Relaxed point defects in Ba4Hf2C2O7 (P4/nmm)

Each is one defect in a periodic cell, named by the atoms that it adds and removes. Nearby atoms may have rearranged, and its site needn't be the most stable one. Unless it was free, the lattice is the bulk crystal's, which may come from another functional.

O in place of one Hf atom (Ba32C16Hf15O57, charge -1, atomic moments summing to 2.6 μB), loosely relaxed in r2SCAN:
120
Lattice="11.8049 0 0 0 11.8049 0 0 0 15.3163" pbc="T T T"
O 7.382 1.469 0.045
O 4.401 4.392 0.012
Ba 7.387 4.404 0.029
O 10.344 4.407 0.009
Ba 4.415 7.378 0.032
Ba 10.343 7.367 0.035
O 4.421 10.336 0.011
Ba 7.376 10.339 0.029
O 10.34 10.34 0.018
O 1.477 7.372 0.058
O 7.378 7.372 0.062
O 1.492 1.486 0.238
Hf 7.38 1.47 2.082
O 5.914 2.945 2.122
O 8.845 2.944 2.126
Hf 4.424 4.416 2.136
O 0.001 5.907 2.129
O 2.955 5.909 2.128
O 5.905 5.899 2.119
O 8.847 5.904 2.11
Hf 1.477 7.372 2.094
Hf 7.379 7.372 2.122
O 0.001 8.837 2.13
O 2.952 8.838 2.132
O 5.911 8.84 2.114
O 8.85 8.844 2.122
Hf 10.335 10.327 2.144
O 5.915 11.801 2.128
O 8.842 11.798 2.128
O 0.007 0 2.17
Hf 1.475 1.467 2.234
O 0.001 2.943 2.202
O 2.948 2.94 2.179
Hf 10.335 4.415 2.156
Hf 4.423 10.329 2.158
O 2.95 11.799 2.201
Ba 4.473 1.466 4.078
Ba 10.286 1.47 4.08
O 4.426 4.417 4.148
Ba 7.388 4.411 4.055
Ba 1.473 4.462 4.076
Ba 4.422 7.38 4.058
Ba 10.337 7.364 4.057
Ba 1.477 10.285 4.082
Ba 7.372 10.334 4.06
O 10.298 4.45 4.155
O 4.456 10.298 4.158
O 10.329 10.326 4.151
O 7.379 1.472 4.296
O 1.478 7.374 4.297
O 7.379 7.371 4.278
O 1.48 1.471 4.377
Ba 1.476 1.488 6.942
Ba 7.379 1.474 6.924
Ba 1.477 7.393 6.919
Ba 7.38 7.371 6.896
C 7.373 4.425 7.046
C 4.429 7.379 7.047
C 10.331 7.388 7.048
C 7.383 10.326 7.045
C 4.446 1.479 7.096
C 10.311 1.481 7.095
C 1.475 4.426 7.076
C 1.478 10.321 7.11
C 7.379 4.428 8.301
C 1.481 4.621 8.316
C 4.439 7.371 8.301
C 10.318 7.373 8.302
C 7.381 10.322 8.299
C 4.422 1.459 8.352
C 10.322 1.452 8.35
C 1.476 10.373 8.365
Ba 4.422 4.42 8.475
Ba 10.339 4.418 8.478
Ba 4.437 10.318 8.481
Ba 10.323 10.32 8.479
O 1.427 2.07 9.775
O 1.467 1.167 10.711
O 4.504 4.507 11.071
O 10.256 4.505 11.059
O 4.504 10.23 11.063
O 10.259 10.234 11.073
O 7.377 1.472 11.228
O 7.373 7.375 11.224
Ba 7.382 4.415 11.295
O 1.477 7.39 11.255
Ba 4.44 7.372 11.302
Ba 10.324 7.367 11.301
Ba 7.379 10.328 11.301
Ba 4.387 1.462 11.402
Ba 10.382 1.466 11.407
Ba 1.474 4.467 11.384
Ba 1.477 10.274 11.409
O 3.042 3.052 13.066
O 11.717 3.056 13.102
O 3.048 11.693 13.121
O 11.717 11.693 13.129
Hf 7.381 1.469 13.225
Hf 4.448 4.438 13.246
Hf 10.315 4.438 13.234
Hf 7.38 7.369 13.227
Hf 4.449 10.301 13.237
Hf 10.313 10.303 13.249
O 5.919 2.963 13.266
O 8.846 2.961 13.262
O 2.971 5.916 13.27
O 5.915 5.909 13.291
O 8.84 5.911 13.265
O 11.79 5.914 13.27
Hf 1.477 7.372 13.26
O 2.974 8.832 13.279
O 5.918 8.836 13.269
O 8.841 8.835 13.285
O 11.783 8.826 13.281
O 5.913 11.785 13.26
O 8.845 11.783 13.261
Ba 4.241 1.454 15.213
Ba 10.525 1.475 15.209
Ba 1.465 4.224 15.207
Ba 1.486 10.521 15.213

O in place of one Hf atom (Ba32C16Hf15O57, charge -3, atomic moments summing to 0.8 μB), loosely relaxed in r2SCAN:
120
Lattice="11.8049 0 0 0 11.8049 0 0 0 15.3163" pbc="T T T"
O 4.4 4.423 0.016
Ba 7.374 4.416 0.018
O 10.347 4.422 0.017
O 1.47 7.365 0.04
Ba 4.404 7.374 0.012
Ba 10.339 7.373 0.009
O 4.407 10.341 0.021
Ba 7.373 10.329 0.023
O 10.34 10.34 0.02
O 7.373 1.465 0.064
O 7.372 7.372 0.069
O 1.471 1.466 0.257
Hf 7.373 1.472 2.09
O 5.912 2.952 2.136
O 8.834 2.952 2.137
O 2.948 5.914 2.136
O 5.905 5.904 2.115
O 8.842 5.905 2.118
O 11.796 5.914 2.136
Hf 1.47 7.372 2.062
Hf 7.373 7.373 2.107
O 2.947 8.835 2.131
O 5.905 8.842 2.116
O 8.842 8.842 2.117
O 11.799 8.835 2.129
O 5.912 11.797 2.147
O 8.835 11.797 2.146
Hf 1.471 1.471 2.212
O 2.947 2.946 2.209
O 11.8 2.947 2.207
Hf 4.413 4.417 2.153
Hf 10.332 4.416 2.152
Hf 4.414 10.333 2.155
Hf 10.332 10.333 2.154
O 2.947 11.802 2.212
O 11.8 11.801 2.214
Ba 4.414 7.374 4.047
Ba 10.333 7.373 4.048
Ba 4.44 1.476 4.073
Ba 10.306 1.478 4.071
Ba 7.373 4.422 4.053
Ba 1.471 4.45 4.068
Ba 1.472 10.293 4.068
Ba 7.371 10.327 4.051
O 4.45 4.452 4.157
O 10.298 4.45 4.157
O 4.448 10.285 4.159
O 10.3 10.285 4.158
O 7.374 1.475 4.31
O 1.472 7.376 4.309
O 7.374 7.377 4.295
O 1.471 1.47 4.42
Ba 7.373 1.475 6.907
Ba 1.471 7.369 6.914
Ba 7.373 7.369 6.892
Ba 1.476 1.474 7
C 4.422 7.388 7.045
C 10.325 7.383 7.044
C 4.411 1.476 7.083
C 10.336 1.474 7.086
C 1.473 4.417 7.088
C 7.38 4.423 7.051
C 1.468 10.29 7.095
C 7.375 10.33 7.052
C 4.609 1.458 8.323
C 10.158 1.461 8.328
C 7.368 4.448 8.305
C 1.465 4.518 8.339
C 4.436 7.36 8.299
C 10.31 7.364 8.298
C 7.375 10.287 8.306
C 1.472 10.352 8.348
Ba 4.411 4.402 8.514
Ba 10.33 4.407 8.513
Ba 4.421 10.329 8.507
Ba 10.327 10.328 8.509
O 2.149 1.58 10.031
O 0.81 1.569 10.076
O 4.537 4.508 11.059
O 10.205 4.507 11.058
O 4.532 10.231 11.059
O 10.213 10.233 11.059
O 1.473 7.436 11.212
O 7.375 7.378 11.218
O 7.374 1.472 11.257
Ba 7.37 4.437 11.316
Ba 4.419 7.37 11.297
Ba 10.327 7.371 11.303
Ba 7.372 10.307 11.318
Ba 4.478 1.469 11.404
Ba 10.273 1.469 11.407
Ba 1.467 4.239 11.39
Ba 1.468 10.483 11.399
O 3.062 3.04 13.108
O 11.683 3.038 13.11
O 3.062 11.708 13.101
O 11.684 11.708 13.105
Hf 4.432 4.435 13.236
Hf 10.315 4.435 13.234
O 2.962 5.914 13.231
O 11.786 5.913 13.234
Hf 1.47 7.375 13.191
Hf 7.374 7.373 13.219
Hf 4.431 10.314 13.243
Hf 10.315 10.314 13.244
Hf 7.373 1.472 13.261
O 5.922 2.97 13.284
O 8.823 2.971 13.285
O 5.914 5.918 13.287
O 8.832 5.917 13.287
O 2.966 8.836 13.264
O 5.914 8.832 13.286
O 8.83 8.833 13.287
O 11.781 8.837 13.263
O 5.924 11.777 13.282
O 8.822 11.777 13.28
Ba 4.174 1.475 15.171
Ba 10.57 1.474 15.173
Ba 1.471 4.196 15.182
Ba 1.47 10.547 15.186

O in place of one C atom (Ba32C15Hf16O57, charge +2), loosely relaxed in r2SCAN:
120
Lattice="11.8049 0 0 0 11.8049 0 0 0 15.3163" pbc="T T T"
O 1.469 1.474 0.002
O 7.379 1.473 0.003
Ba 1.468 4.433 0.001
O 1.482 7.372 0.027
Ba 4.424 7.376 0.022
O 7.366 7.373 0.026
O 0.01 0.003 2.076
O 2.946 0.011 2.079
O 5.904 0.011 2.08
O 8.84 0.003 2.077
Hf 1.47 1.472 2.058
Hf 7.382 1.472 2.058
O 0.009 2.94 2.079
O 2.948 2.933 2.08
O 5.904 2.933 2.081
O 8.842 2.941 2.076
Hf 4.425 4.425 2.137
Hf 10.327 4.424 2.125
O 0.002 5.907 2.083
O 2.947 5.901 2.116
O 5.904 5.901 2.115
O 8.848 5.906 2.082
Hf 1.474 7.373 2.092
Hf 7.378 7.373 2.091
O 0.003 8.84 2.086
O 2.947 8.845 2.115
O 5.904 8.845 2.117
O 8.847 8.841 2.085
Hf 4.425 10.321 2.139
Hf 10.327 10.322 2.122
Ba 4.423 1.469 3.945
Ba 10.328 1.47 3.97
Ba 1.469 4.429 4.024
Ba 7.384 4.43 4.023
Ba 4.424 7.375 4.043
Ba 10.326 7.372 4.038
Ba 1.47 10.316 4.023
Ba 7.383 10.314 4.026
O 4.426 4.353 4.137
O 10.329 4.408 4.117
O 10.329 10.343 4.116
O 4.425 10.396 4.14
O 1.488 1.471 4.252
O 7.363 1.47 4.252
O 1.467 7.372 4.259
O 7.385 7.372 4.258
Ba 1.295 1.468 6.772
Ba 7.556 1.466 6.772
Ba 1.448 7.372 6.841
Ba 7.402 7.371 6.841
C 10.328 1.473 7.001
C 1.593 4.374 7.029
C 7.255 4.373 7.03
C 10.329 7.367 7.025
C 1.575 10.366 7.029
C 7.274 10.366 7.029
O 4.419 1.37 7.063
C 4.423 7.382 7.055
C 4.437 1.521 8.207
C 10.329 1.47 8.256
C 1.533 4.292 8.282
C 7.315 4.289 8.282
C 4.425 7.378 8.31
C 10.328 7.369 8.281
C 1.531 10.439 8.283
C 7.319 10.443 8.283
Ba 10.327 4.432 8.465
Ba 10.328 10.311 8.469
Ba 4.424 4.625 8.558
Ba 4.424 10.132 8.553
O 4.425 4.423 11.069
O 10.328 4.43 11.054
O 4.425 10.331 11.064
O 10.328 10.318 11.052
O 1.543 1.472 11.178
O 7.309 1.473 11.179
O 1.496 7.371 11.194
O 7.357 7.371 11.194
Ba 10.327 1.468 11.268
Ba 1.472 4.425 11.286
Ba 7.381 4.429 11.292
Ba 4.427 7.376 11.346
Ba 10.324 7.375 11.277
Ba 1.47 10.323 11.287
Ba 7.382 10.318 11.283
Ba 4.423 1.48 11.379
Hf 1.473 1.47 13.182
Hf 7.379 1.471 13.184
O 8.855 2.949 13.198
O 2.961 2.953 13.237
O 5.889 2.952 13.235
O 11.801 2.95 13.197
Hf 10.326 4.424 13.219
O 2.959 5.891 13.241
O 5.891 5.892 13.242
O 8.861 5.894 13.227
O 11.796 5.892 13.227
Hf 1.471 7.375 13.187
Hf 7.38 7.374 13.186
O 2.959 8.857 13.238
O 5.893 8.858 13.237
O 8.859 8.855 13.226
O 11.795 8.854 13.224
Hf 10.327 10.322 13.216
O 2.961 11.795 13.236
O 5.89 11.796 13.235
O 8.854 11.797 13.197
O 11.8 11.799 13.198
Hf 4.426 4.428 13.259
Hf 4.425 10.321 13.257
Ba 4.423 1.471 15.312
Ba 10.325 1.47 15.297
O 4.426 4.426 15.312
Ba 7.385 4.434 15.313
O 10.33 4.411 15.284
Ba 10.325 7.378 15.311
Ba 1.467 10.311 15.312
O 4.427 10.322 15.312
Ba 7.387 10.31 15.314
O 10.329 10.337 15.282

O in place of one C atom (Ba32C15Hf16O57, charge -2), loosely relaxed in r2SCAN:
120
Lattice="11.8049 0 0 0 11.8049 0 0 0 15.3163" pbc="T T T"
O 1.473 1.476 0.017
O 7.38 1.477 0.018
Ba 10.33 1.467 0.009
O 1.475 7.376 0.047
Ba 4.425 7.366 0.006
O 7.378 7.376 0.047
Ba 1.477 10.333 0.003
Ba 7.369 10.334 0.003
O 4.425 10.313 0.057
O 0.003 0.002 2.079
O 8.849 0.002 2.081
Hf 1.479 1.476 2.118
Hf 7.371 1.476 2.118
O 0.004 2.949 2.082
O 8.847 2.949 2.08
O 2.945 2.951 2.066
O 5.905 2.95 2.069
Hf 4.426 4.415 2.11
Hf 10.328 4.415 2.127
O 0 5.907 2.103
O 2.942 5.904 2.099
O 5.908 5.905 2.097
O 8.851 5.907 2.102
Hf 1.473 7.373 2.122
Hf 7.376 7.372 2.123
O 0.001 8.843 2.101
O 8.851 8.842 2.098
Hf 10.328 10.335 2.117
O 2.945 11.803 2.114
O 5.905 11.803 2.113
O 2.945 8.849 2.165
O 5.905 8.849 2.165
Hf 4.426 10.342 2.177
Ba 4.425 7.339 4.036
Ba 10.329 7.372 4.048
Ba 10.329 1.478 4.123
Ba 1.466 4.379 4.066
O 4.425 4.421 4.117
Ba 7.383 4.382 4.067
O 10.327 4.418 4.124
O 10.326 10.332 4.117
Ba 1.429 10.376 4.055
Ba 7.421 10.375 4.052
O 1.49 1.491 4.209
Ba 4.424 1.518 4.156
O 7.363 1.491 4.209
O 4.426 10.382 4.234
O 1.457 7.354 4.274
O 7.396 7.355 4.274
O 4.425 1.48 6.818
Ba 1.49 7.373 6.91
Ba 7.36 7.37 6.905
C 1.473 4.465 7.041
C 7.379 4.466 7.042
C 4.426 7.442 6.992
C 10.326 7.368 7.04
C 1.463 10.298 6.993
C 7.391 10.293 6.995
C 10.327 1.472 7.074
Ba 1.694 1.468 7.31
Ba 7.157 1.47 7.309
Ba 4.424 10.533 7.336
C 4.427 1.413 8.235
C 4.424 7.346 8.245
C 1.431 10.315 8.25
C 10.329 1.476 8.331
Ba 4.424 4.295 8.278
C 1.444 4.393 8.294
C 7.402 4.387 8.295
C 10.335 7.368 8.294
C 7.418 10.316 8.252
Ba 10.326 4.399 8.423
Ba 10.33 10.345 8.42
Ba 4.423 1.344 10.973
O 4.425 4.437 11.052
O 10.327 4.434 11.059
O 10.326 10.314 11.059
O 1.463 1.448 11.179
O 7.39 1.447 11.181
O 1.487 7.391 11.203
Ba 4.425 7.426 11.205
O 7.366 7.391 11.202
Ba 1.561 10.317 11.224
O 4.424 10.283 11.213
Ba 7.288 10.316 11.228
Ba 10.329 1.459 11.286
Ba 1.502 4.414 11.27
Ba 7.348 4.415 11.27
Ba 10.328 7.378 11.293
Hf 1.495 1.461 13.178
Hf 7.354 1.461 13.18
O 2.939 2.963 13.224
O 5.91 2.962 13.219
O 8.859 2.95 13.218
O 11.797 2.951 13.214
Hf 4.425 4.403 13.166
Hf 10.328 4.42 13.211
O 2.954 5.891 13.224
O 5.896 5.891 13.227
O 8.856 5.892 13.228
O 11.8 5.891 13.229
Hf 1.483 7.375 13.198
Hf 7.368 7.375 13.197
O 8.859 8.849 13.233
O 11.797 8.85 13.229
Hf 4.425 10.332 13.244
Hf 10.328 10.323 13.195
O 8.86 11.793 13.223
O 11.795 11.793 13.224
O 2.952 8.844 13.292
O 5.898 8.844 13.289
O 2.941 11.783 13.276
O 5.91 11.783 13.278
Ba 4.427 1.47 15.302
Ba 1.48 4.417 15.311
O 4.425 4.425 15.282
Ba 7.366 4.416 15.31
O 10.327 4.424 15.289
Ba 10.331 7.37 15.308
O 10.327 10.317 15.29

O in place of one C atom (Ba32C15Hf16O57, charge +1, atomic moments summing to 0.5 μB), relaxed in r2SCAN:
120
Lattice="11.8049 0 0 0 11.8049 0 0 0 15.3163" pbc="T T T"
O 1.475 1.471 0.019
O 7.375 1.47 0.02
Ba 1.471 4.423 0.006
Ba 7.379 4.423 0.001
O 1.484 7.374 0.027
Ba 4.425 7.373 0.009
O 7.366 7.373 0.028
Ba 10.328 7.374 0.002
Ba 1.47 10.324 0.002
Ba 7.38 10.324 0.002
O 0.005 0.003 2.091
O 2.949 0.008 2.087
O 5.902 0.008 2.086
O 8.845 0.003 2.092
Hf 1.472 1.471 2.083
Hf 7.379 1.47 2.083
O 0.005 2.938 2.091
O 2.949 2.933 2.083
O 5.902 2.934 2.085
O 8.845 2.939 2.089
Hf 4.425 4.422 2.132
Hf 10.328 4.423 2.13
O 0.005 5.904 2.088
O 2.948 5.904 2.106
O 5.903 5.903 2.104
O 8.846 5.903 2.089
Hf 1.473 7.373 2.095
Hf 7.377 7.373 2.096
O 0.005 8.842 2.089
O 2.947 8.843 2.1
O 5.903 8.843 2.101
O 8.845 8.843 2.087
Hf 4.425 10.323 2.129
Hf 10.328 10.323 2.129
Ba 4.425 1.467 3.984
Ba 10.327 1.47 4.014
Ba 1.475 4.42 4.03
Ba 7.375 4.42 4.034
Ba 4.425 7.377 4.045
Ba 10.327 7.374 4.037
Ba 1.475 10.325 4.034
Ba 7.376 10.324 4.036
O 4.425 4.38 4.125
O 10.328 4.419 4.121
O 10.327 10.329 4.12
O 4.425 10.355 4.121
O 1.488 1.473 4.267
O 7.363 1.473 4.266
O 1.474 7.373 4.259
O 7.377 7.374 4.258
O 4.422 1.36 6.847
Ba 1.415 1.471 6.866
Ba 7.435 1.469 6.866
Ba 1.454 7.375 6.86
Ba 7.397 7.376 6.859
C 10.327 1.472 7.011
C 1.55 4.411 7.033
C 7.3 4.411 7.032
C 10.328 7.372 7.033
C 1.542 10.336 7.034
C 7.308 10.335 7.034
C 4.425 7.377 7.062
C 4.429 1.504 8.057
C 10.328 1.471 8.266
C 1.494 4.365 8.287
C 7.357 4.365 8.286
C 4.426 7.371 8.317
C 10.328 7.373 8.288
C 1.498 10.388 8.288
C 7.352 10.39 8.288
Ba 10.326 10.314 8.45
Ba 10.327 4.434 8.451
Ba 4.425 4.527 8.504
Ba 4.426 10.212 8.495
O 4.425 10.332 11.044
O 4.425 4.421 11.05
O 10.328 4.424 11.061
O 10.328 10.324 11.061
O 1.497 1.474 11.193
O 7.356 1.474 11.194
O 1.48 7.373 11.202
O 7.372 7.374 11.202
Ba 4.425 1.476 11.285
Ba 10.327 1.471 11.275
Ba 1.467 4.421 11.287
Ba 7.385 4.421 11.291
Ba 4.425 7.374 11.327
Ba 10.327 7.374 11.281
Ba 1.467 10.325 11.29
Ba 7.384 10.326 11.29
Hf 1.475 1.471 13.184
Hf 7.376 1.471 13.185
O 2.965 2.947 13.222
O 5.885 2.946 13.22
O 8.858 2.95 13.22
O 11.799 2.951 13.219
Hf 4.426 4.422 13.24
Hf 10.327 4.423 13.227
O 2.957 5.89 13.229
O 5.893 5.891 13.23
O 8.859 5.892 13.232
O 11.797 5.891 13.233
Hf 1.471 7.374 13.193
Hf 7.379 7.373 13.193
O 2.958 8.857 13.229
O 5.893 8.857 13.227
O 8.859 8.855 13.234
O 11.797 8.855 13.232
Hf 4.425 10.326 13.236
Hf 10.328 10.325 13.226
O 2.965 11.801 13.219
O 5.885 11.801 13.219
O 8.858 11.797 13.218
O 11.798 11.797 13.219
Ba 4.426 1.471 15.313
Ba 10.328 1.47 15.312
O 4.425 4.422 15.297
O 10.328 4.415 15.294
O 4.425 10.327 15.294
O 10.328 10.333 15.293

O in place of one C atom (Ba32C15Hf16O57, charge -1, atomic moments summing to 0.5 μB), loosely relaxed in r2SCAN:
120
Lattice="11.8049 0 0 0 11.8049 0 0 0 15.3163" pbc="T T T"
O 1.477 1.465 0.036
O 7.373 1.466 0.037
Ba 10.328 1.467 0.007
Ba 1.478 4.415 0.005
O 1.481 7.376 0.045
O 7.369 7.375 0.045
Ba 10.326 7.378 0.002
Ba 1.475 10.33 0.003
Ba 7.375 10.329 0.007
O 4.426 10.323 0.092
O 0.003 0.003 2.096
O 8.848 0.004 2.095
Hf 1.475 1.477 2.123
Hf 7.376 1.476 2.124
O 0.003 2.944 2.095
O 2.945 2.947 2.074
O 5.907 2.948 2.076
O 8.845 2.946 2.092
Hf 4.424 4.418 2.112
Hf 10.328 4.418 2.133
O 0.001 5.908 2.101
O 2.943 5.904 2.098
O 5.909 5.902 2.097
O 8.847 5.906 2.101
Hf 1.472 7.371 2.115
Hf 7.378 7.372 2.115
O 0.003 8.843 2.095
O 8.848 8.842 2.094
Hf 10.326 10.331 2.118
O 2.947 8.847 2.178
O 5.903 8.846 2.178
Hf 4.425 10.332 2.2
O 2.946 11.8 2.158
O 5.904 11.801 2.157
Ba 4.425 7.311 4.032
Ba 1.399 10.35 4.043
Ba 7.452 10.352 4.039
Ba 4.426 1.537 4.077
Ba 10.326 1.485 4.111
Ba 1.457 4.404 4.06
O 4.426 4.412 4.119
Ba 7.394 4.402 4.066
O 10.327 4.422 4.129
Ba 10.327 7.364 4.057
O 10.327 10.319 4.122
O 1.482 1.506 4.244
O 7.37 1.506 4.245
O 1.451 7.352 4.274
O 7.399 7.352 4.273
O 4.426 10.351 4.303
O 4.426 1.356 6.729
Ba 1.471 7.364 6.904
Ba 7.379 7.36 6.901
C 1.47 4.46 7.046
C 7.381 4.462 7.045
C 10.325 7.378 7.044
C 4.426 7.485 6.988
C 1.489 10.306 6.994
C 7.363 10.304 6.997
Ba 1.62 1.491 7.102
Ba 7.231 1.494 7.105
C 10.329 1.467 7.055
Ba 4.424 10.443 7.094
C 4.426 1.5 8.092
C 4.426 7.287 8.227
C 1.431 10.331 8.248
C 10.327 1.48 8.311
C 1.46 4.404 8.299
C 7.391 4.402 8.298
C 10.332 7.374 8.299
C 7.419 10.335 8.25
Ba 10.326 4.408 8.442
Ba 10.329 10.344 8.437
Ba 4.426 4.331 8.453
Ba 4.425 1.33 11.01
O 4.425 4.407 11.066
O 10.328 4.426 11.071
O 10.327 10.322 11.068
O 1.491 1.444 11.195
O 7.362 1.442 11.194
O 1.494 7.403 11.2
Ba 4.425 7.45 11.213
O 7.359 7.403 11.201
Ba 1.552 10.312 11.227
O 4.424 10.319 11.232
Ba 7.297 10.313 11.227
Ba 10.327 1.462 11.289
Ba 1.482 4.414 11.279
Ba 7.368 4.413 11.283
Ba 10.328 7.383 11.286
Hf 1.496 1.46 13.189
Hf 7.354 1.46 13.189
O 8.856 2.948 13.231
O 11.8 2.95 13.227
O 2.943 2.962 13.238
O 5.904 2.958 13.233
Hf 4.426 4.406 13.191
Hf 10.327 4.418 13.222
O 2.956 5.89 13.222
O 5.894 5.891 13.222
O 8.857 5.894 13.232
O 11.8 5.893 13.235
Hf 1.486 7.38 13.194
Hf 7.365 7.378 13.195
O 11.795 8.85 13.237
O 8.859 8.851 13.24
Hf 10.328 10.324 13.205
O 8.857 11.792 13.231
O 11.797 11.793 13.232
O 2.954 8.851 13.302
O 5.897 8.852 13.299
Hf 4.425 10.33 13.266
O 2.951 11.789 13.292
O 5.902 11.788 13.295
Ba 4.425 1.47 15.307
O 4.426 4.43 15.292
Ba 7.372 4.416 15.312
O 10.328 4.424 15.297
Ba 4.426 7.371 15.313
O 10.329 10.327 15.3

O in place of one C atom (Ba32C15Hf16O57, charge -3, atomic moments summing to 0.3 μB), loosely relaxed in r2SCAN:
120
Lattice="11.8049 0 0 0 11.8049 0 0 0 15.3163" pbc="T T T"
O 1.466 1.487 0.041
O 7.385 1.488 0.042
Ba 10.329 1.473 0.002
Ba 10.33 7.379 0.009
Ba 1.483 10.335 -0.001
O 4.429 10.308 0.043
Ba 7.373 10.337 0.001
O 10.33 4.424 0.09
O 1.468 7.384 0.083
O 7.383 7.385 0.085
O 10.33 10.316 0.096
O 2.95 -0.001 2.084
O 5.905 0 2.088
Hf 1.497 1.48 2.137
Hf 7.36 1.478 2.138
O 2.953 2.954 2.062
O 5.903 2.954 2.07
Hf 4.425 4.416 2.094
O 2.951 5.906 2.096
O 5.905 5.905 2.099
Hf 4.427 10.348 2.145
O 0.001 0.001 2.156
O 8.855 0.002 2.158
O 0 2.954 2.167
O 8.853 2.955 2.164
Hf 10.33 4.421 2.165
O 0.002 5.9 2.181
O 8.852 5.899 2.176
Hf 1.488 7.374 2.155
Hf 7.37 7.374 2.157
O 5.902 8.85 2.168
O 0.003 8.854 2.193
O 2.954 8.851 2.164
O 8.851 8.854 2.19
Hf 10.329 10.337 2.165
Ba 10.333 7.379 4.026
Ba 10.334 1.478 4.069
Ba 1.554 4.376 4.075
O 4.425 4.419 4.115
Ba 7.3 4.38 4.076
Ba 4.428 7.359 4.074
Ba 1.53 10.379 4.074
Ba 7.323 10.377 4.07
O 1.555 1.478 4.203
Ba 4.424 1.501 4.219
O 7.307 1.481 4.206
O 4.423 10.409 4.201
O 10.321 4.421 4.294
O 1.522 7.346 4.287
O 7.345 7.341 4.293
O 10.327 10.359 4.296
O 4.429 1.435 6.914
C 10.349 1.485 7.003
C 1.377 4.414 6.997
C 7.458 4.426 7.002
Ba 10.332 4.388 6.968
Ba 1.538 7.353 7.023
Ba 7.327 7.364 7.049
C 10.365 7.393 6.958
C 4.423 7.551 7.017
C 1.441 10.301 6.975
C 7.398 10.297 6.972
Ba 10.328 10.369 7.025
Ba 1.711 1.479 7.51
Ba 7.145 1.471 7.506
Ba 4.426 10.533 7.514
C 1.551 4.447 8.247
C 10.282 7.366 8.211
C 1.47 10.307 8.236
C 7.389 10.313 8.234
C 4.438 1.444 8.321
C 10.314 1.469 8.26
C 7.305 4.437 8.253
C 4.45 7.321 8.256
Ba 4.42 4.363 8.439
Ba 4.43 1.35 11.026
O 4.429 4.479 11.077
O 1.408 1.441 11.189
O 7.444 1.441 11.191
Ba 10.326 1.451 11.199
Ba 1.397 4.439 11.213
Ba 7.457 4.436 11.222
O 10.33 4.455 11.233
O 1.43 7.393 11.225
Ba 4.429 7.44 11.227
O 7.42 7.388 11.227
Ba 10.323 7.393 11.182
Ba 1.45 10.32 11.186
O 4.427 10.287 11.193
Ba 7.406 10.322 11.185
O 10.331 10.316 11.231
Hf 1.48 1.469 13.192
Hf 7.373 1.469 13.194
O 2.94 2.965 13.215
O 5.912 2.964 13.21
Hf 4.426 4.414 13.151
Hf 10.329 4.425 13.238
O 2.951 5.9 13.24
O 5.9 5.901 13.248
Hf 1.47 7.382 13.219
Hf 7.383 7.381 13.222
Hf 4.426 10.333 13.213
Hf 10.329 10.328 13.23
O -0.001 2.954 13.285
O 8.855 2.953 13.29
O 0.001 5.898 13.32
O 8.853 5.9 13.317
O 2.951 8.847 13.291
O 5.903 8.848 13.286
O 8.858 8.851 13.317
O 11.801 8.853 13.314
O 2.944 11.795 13.274
O 5.908 11.795 13.278
O 8.857 11.8 13.305
O 11.802 11.8 13.31
Ba 4.426 1.474 15.294
Ba 1.485 4.419 15.31
O 4.428 4.425 15.286
Ba 7.37 4.418 15.305
Ba 4.425 7.376 15.31
